Relaxed surfaces of Pb2GeTa4O13 (P21)

Miller indices refer to the conventional cell with roughly a = 10.5 Å, b = 7.5 Å, c = 7.4 Å, beta = 90.1°. A slab's termination, or an adsorbate's site, needn't be the most stable one. Unless it was free, the lattice is the bulk crystal's, which may come from another functional.

A (101) slab (4 Ge, 52 O, 8 Pb and 16 Ta atoms), relaxed in r2SCAN:
80
Lattice="7.5134 0 0 0 12.9451 0 0 0 29.2451" pbc="T T F"
O 5.951 7.219 7.183
Pb 7.474 4.202 8.495
Pb 1.893 7.614 8.684
Ta 5.79 7.393 8.91
O 4.203 8.311 9.474
O 7.325 8.334 9.505
O 0.39 2.292 9.58
O 1.374 5.606 9.574
O 5.849 5.625 9.564
O 2.089 12.399 9.551
O 2.034 8.122 10.989
O 0.706 10.48 11.136
O 4.436 3.945 11.191
Ta 1.99 11.951 11.217
O 7.332 4.176 11.345
O 3.575 10.585 11.278
O 5.792 1.682 11.389
Ta 0.159 2.14 11.376
Ge 1.301 5.49 11.456
Ta 3.86 8.635 11.474
Ta 0.143 8.741 11.573
Ta 5.676 5.325 11.725
O 7.251 6.701 11.733
Ge 5.16 11.834 11.652
O 3.599 0.226 11.845
O 4.48 6.809 11.755
O 5.784 9.122 11.775
O 0.691 0.331 11.889
Ta 3.968 2.205 11.874
O 2.087 2.589 11.882
O 0.65 8.898 13.377
O 3.447 8.854 13.379
O 5.69 4.784 13.495
O 5.334 11.583 13.521
O 7.281 2.492 13.571
O 2.029 11.387 13.563
O 4.248 2.441 13.672
Pb 0.016 0.116 14.354
Ta 2.104 9.737 14.473
Pb 5.572 9.569 14.584
Pb 1.815 3.376 14.661
Ta 5.861 3.208 14.772
Pb 3.773 12.83 14.891
O 0.491 10.504 15.573
O 1.578 1.362 15.724
O 5.785 1.558 15.682
O 1.934 8.161 15.75
O 3.525 10.453 15.674
O 4.407 4.047 15.868
O 7.204 4.091 15.866
O 5.844 10.356 17.363
Ta 0.211 10.74 17.371
O 4.447 12.614 17.356
O 7.356 12.719 17.4
O 2.028 3.823 17.47
O 0.723 6.136 17.49
O 3.494 6.244 17.512
Ta 1.92 7.62 17.52
Ge 1.404 1.111 17.593
Ta 3.9 4.204 17.672
Ta 0.104 4.31 17.771
Ge 5.057 7.455 17.789
O 3.575 8.769 17.9
Ta 3.916 10.805 17.869
O 2.035 11.263 17.856
Ta 5.747 0.994 18.028
O 7.332 2.36 17.967
O 4.463 2.465 18.109
O 0.68 9 18.054
O 5.791 4.823 18.256
O 5.846 0.546 19.694
O 3.569 4.611 19.74
O 2.093 7.32 19.681
O 5.131 7.339 19.671
O 4.146 10.653 19.665
O 0.446 4.634 19.771
Ta 2.034 5.552 20.335
Pb 5.649 5.331 20.561
Pb 3.718 8.743 20.75
O 2.194 5.726 22.062

A (110) slab (4 Ge, 52 O, 8 Pb and 16 Ta atoms), relaxed in r2SCAN with the first 30 atoms held:
80
Lattice="7.4376 0 0 0.0357 12.9683 0 0 0 27.1592" pbc="T T F"
O 5.193 11.825 11.361
O 0.141 8.083 11.539
Ge 5.715 0.771 11.875
Ge 1.758 7.221 11.899
Pb 1.916 1.159 12.14
Pb 0.13 10.759 12.291
Ta 7.426 4.302 12.385
Pb 5.557 7.344 12.352
Ta 3.762 10.839 12.416
O 7.333 0.148 12.571
O 1.374 3.57 13.57
O 6.079 3.629 13.609
O 7.39 5.99 13.574
O 5.16 10.063 13.555
O 2.323 10.152 13.585
O 3.711 12.459 13.639
O 7.46 10.39 15.03
O 2.313 1.4 15.104
O 6.099 7.902 15.1
O 5.151 1.4 15.197
O 3.738 3.759 15.173
O 1.394 7.919 15.169
Pb 7.379 12.946 15.345
Ta 1.882 3.314 15.413
Ta 5.576 3.287 15.394
Ta 0.048 6.542 15.402
Ta 1.897 9.718 15.432
Ta 3.712 0.07 15.462
Ta 5.591 9.727 15.464
O 3.735 9.354 15.806
O 7.415 1.765 7.388
O 6.251 12.098 7.482
O 3.601 7.854 7.642
O 7.442 5.972 8.811
O 3.71 12.298 8.943
O 5.192 9.93 9.042
O 2.295 10.007 9.035
Ta 7.412 2.115 9.063
O 1.393 3.603 9.078
O 6.064 3.621 9.064
O 3.714 5.182 9.099
Pb 7.365 8.736 9.129
Ta 5.652 11.888 9.083
Ta 3.73 8.622 9.201
Ta 1.791 5.361 9.383
Ta 5.612 5.376 9.44
Ta 1.975 11.876 9.499
O 1.379 0.756 9.68
O 0.07 11.2 9.804
O 6.122 0.77 9.901
O 5.216 7.331 9.905
O 2.266 7.318 10.026
O 0.107 2.791 11.348
O 5.964 5.178 11.29
O 1.371 5.286 11.252
O 3.721 9.324 11.366
O 2.296 11.768 11.361
O 1.424 5.192 15.918
O 7.435 2.678 15.967
O 6.147 5.189 16.037
O 5.2 11.737 16.012
O 2.311 11.685 16.059
O 2.365 3.084 17.371
O 5.953 9.539 17.439
O 3.453 0.517 17.459
O 5.101 3.435 17.48
O 0.148 6.949 17.491
O 1.442 9.701 17.463
O 0.243 12.416 17.721
Ge 5.813 5.177 18.016
Ge 1.908 11.7 18.012
Pb 1.917 5.269 18.232
Ta 7.443 8.698 18.201
Ta 3.952 2.138 18.385
Pb 5.555 11.969 18.518
Pb 0.316 2.125 18.649
O 7.363 4.37 18.609
O 5.574 1.239 18.95
O 3.116 2.527 19.891
O 7.423 8.841 19.937

A (010) slab (4 Ge, 52 O, 8 Pb and 16 Ta atoms), relaxed in r2SCAN with the first 31 atoms held:
80
Lattice="7.4376 0 0 0.0357 10.57 0 0 0 28.5581" pbc="T T F"
O 2.316 9.169 11.371
Pb 7.343 0.007 11.511
Ta 7.426 5.246 11.603
Ta 3.712 0.015 11.659
O 2.313 1.306 12.138
O 1.374 3.963 12.145
O 5.151 1.251 12.214
O 6.079 3.989 12.212
Ge 1.758 7.906 12.899
O 0.141 8.818 13.105
Pb 5.557 7.744 13.339
O 0.013 1.894 13.53
Ta 1.882 2.686 13.499
Ta 5.576 2.676 13.468
O 3.738 3.188 13.562
O 7.39 5.933 13.55
O 3.798 9.972 13.595
O 2.288 1.331 15.014
O 1.408 3.94 14.963
O 5.157 1.401 15.128
O 6.141 3.821 15.073
Pb 0.13 10.563 15.268
Ta 0.048 5.324 15.36
Ta 3.762 10.556 15.416
O 6.099 6.608 15.902
O 5.16 9.264 15.895
O 1.394 6.582 15.968
O 2.323 9.319 15.971
Ge 5.715 2.664 16.655
O 7.333 1.752 16.862
Pb 1.916 2.826 17.096
O 2.719 0.765 6.795
O 0.894 4.453 6.823
Pb 0.646 10.401 7.154
O 5.355 1.149 7.76
Pb 2.345 3.03 7.797
Ta 3.891 0.033 8.097
Ta 7.225 5.149 8.118
O 5.944 3.773 8.153
O 6.006 6.628 8.243
O 5.014 9.07 8.214
O 0.563 1.739 8.269
O 1.249 6.584 8.528
O 2.264 9.335 8.468
Ge 6.314 2.173 9.027
Ta 5.55 7.844 9.635
Ta 1.837 7.879 9.67
O 3.615 0.683 9.839
O 3.686 7.37 9.83
O 7.369 8.679 9.786
O 0.315 4.569 9.855
O 6.038 6.586 11.167
O 5.15 9.244 11.244
O 1.288 6.788 11.39
Ta 1.905 7.9 17.198
Ta 5.555 7.885 17.163
O 3.726 0.614 17.381
O 0.103 4.649 17.38
O 3.723 7.36 17.359
O 7.438 8.639 17.361
O 5.992 6.651 18.73
O 5.176 9.209 18.737
O 1.332 6.761 18.84
O 2.277 9.282 18.781
Ta 7.371 5.466 19.124
Pb 7.446 10.259 19.084
Ta 3.718 10.425 19.191
O 5.201 1.427 19.663
O 1.505 3.966 19.694
O 2.211 1.296 19.816
O 5.912 4.106 19.825
O 7.334 8.676 20.737
Ta 1.833 2.695 20.891
Ta 5.532 2.702 20.858
Ge 1.264 7.444 20.905
Pb 5.197 7.945 20.874
O 0.127 5.958 21.008
O 4.083 9.953 20.978
O 7.407 2.403 21.517
O 3.683 2.965 21.557

A (211) slab (6 Ge, 78 O, 12 Pb and 24 Ta atoms), relaxed in r2SCAN with the first 49 atoms held:
120
Lattice="10.5721 0 0 -0.0821 14.9673 0 0 0 26.106" pbc="T T F"
O 6.616 8.748 11.19
O 9.381 9.652 11.183
O 6.625 1.416 11.326
O 9.374 2.123 11.317
O 9.265 5 11.271
O 6.628 5.984 11.325
O 9.178 12.53 11.295
O 6.58 13.523 11.289
Ge 10.206 7.831 11.364
Ge 10.067 0.189 11.462
Pb 5.266 3.809 11.604
Ta 0.013 3.699 11.744
Ta 5.266 7.491 11.735
Ta -0.042 11.246 11.715
Ta 5.206 14.899 11.687
O 3.974 5.976 12.128
O 4.017 1.368 12.205
O 1.425 2.328 12.246
O 1.42 5.02 12.173
O 3.947 8.811 12.221
O 1.367 9.809 12.178
O 1.338 12.509 12.232
O 3.945 13.58 12.294
O 8.993 14.884 13.022
Pb 7.738 12.992 13.392
Ta 2.585 13.063 13.533
Ta 2.693 1.814 13.583
Pb 7.802 1.852 13.575
O 9.942 3.668 13.598
Ta 2.611 5.615 13.591
Pb 7.846 5.815 13.604
O 2.071 7.421 13.644
O 5.973 7.408 13.588
Ta 2.586 9.29 13.557
O 9.941 11.185 13.589
O 5.997 14.897 13.603
O 3.495 3.677 13.723
O 6.258 4.157 13.742
O 1.993 14.908 13.705
O 3.328 11.171 13.803
O 1.384 5.006 14.923
O 4.148 5.909 14.916
O 4.033 1.257 15.004
O 3.945 8.787 15.028
O 1.347 9.78 15.022
O 1.396 2.241 15.058
Ge 4.973 4.089 15.097
O 1.31 12.641 15.058
O 4.059 13.348 15.05
O 5.228 13.916 6.464
O 0.734 11.14 6.846
Ge 6.225 12.496 6.824
O 4.326 6.24 7.204
O 1.221 2.748 7.297
O 4.141 1.322 7.39
Ge 5.147 4.57 7.598
Pb 10.296 7.338 7.845
O 3.842 8.988 7.807
O 1.058 5.51 7.892
Ta 5.358 0.156 8.008
Ta 5.043 7.697 8.148
Ta 0.104 3.866 8.175
Ta 10.271 11.258 8.242
O 6.845 1.235 8.342
O 9.067 5.186 8.313
O 6.71 8.689 8.365
O 9.223 9.703 8.376
O 9.14 12.773 8.392
O 6.489 13.311 8.491
O 9.271 2.502 8.595
O 6.407 5.935 8.651
Pb 2.725 2.058 8.957
O 3.976 4.062 8.987
Ta 7.978 1.867 9.783
Ta 7.865 5.527 9.784
Pb 2.494 5.69 9.806
Ta 7.817 9.301 9.805
O 0.757 11.208 9.826
O 4.615 14.879 9.766
O 0.845 3.694 9.888
O 8.721 7.403 9.945
O 4.437 7.454 9.921
O 0.825 7.961 9.874
Pb 2.577 9.52 9.888
O 7.392 11.14 9.876
Ta 7.843 13.046 9.864
O 7.279 3.664 9.994
O 8.539 14.917 10.06
O 7.001 8.779 15.199
Ge 4.738 11.525 15.216
Ta 5.327 7.591 15.407
Pb 0.117 14.748 15.446
Ta 0.183 3.692 15.592
Ta 0.063 11.157 15.59
Ta 5.165 14.903 15.681
O 9.164 2.418 15.89
O 6.678 5.947 15.894
O 9.395 5.27 16.021
O 9.297 12.579 16.078
O 6.586 13.523 16.115
O 6.565 1.36 16.223
O 9.216 9.832 16.279
O 3.726 11.329 16.72
Ta 7.607 9.073 16.904
Ta 8.022 5.701 17.116
O 1.538 14.939 17.095
Pb 2.644 1.892 17.219
Ta 7.88 2.256 17.246
O 5.708 8.133 17.174
Pb 2.522 9.569 17.161
Ta 7.726 12.47 17.175
O 0.745 3.504 17.295
O 0.891 11.14 17.265
O 4.361 14.8 17.331
O 7.007 10.714 17.631
O 8.302 7.44 17.81
Pb 2.721 13.202 17.879
O 7.593 4.086 17.99
O 8.529 1.211 18.449
O 8.03 13.257 18.673
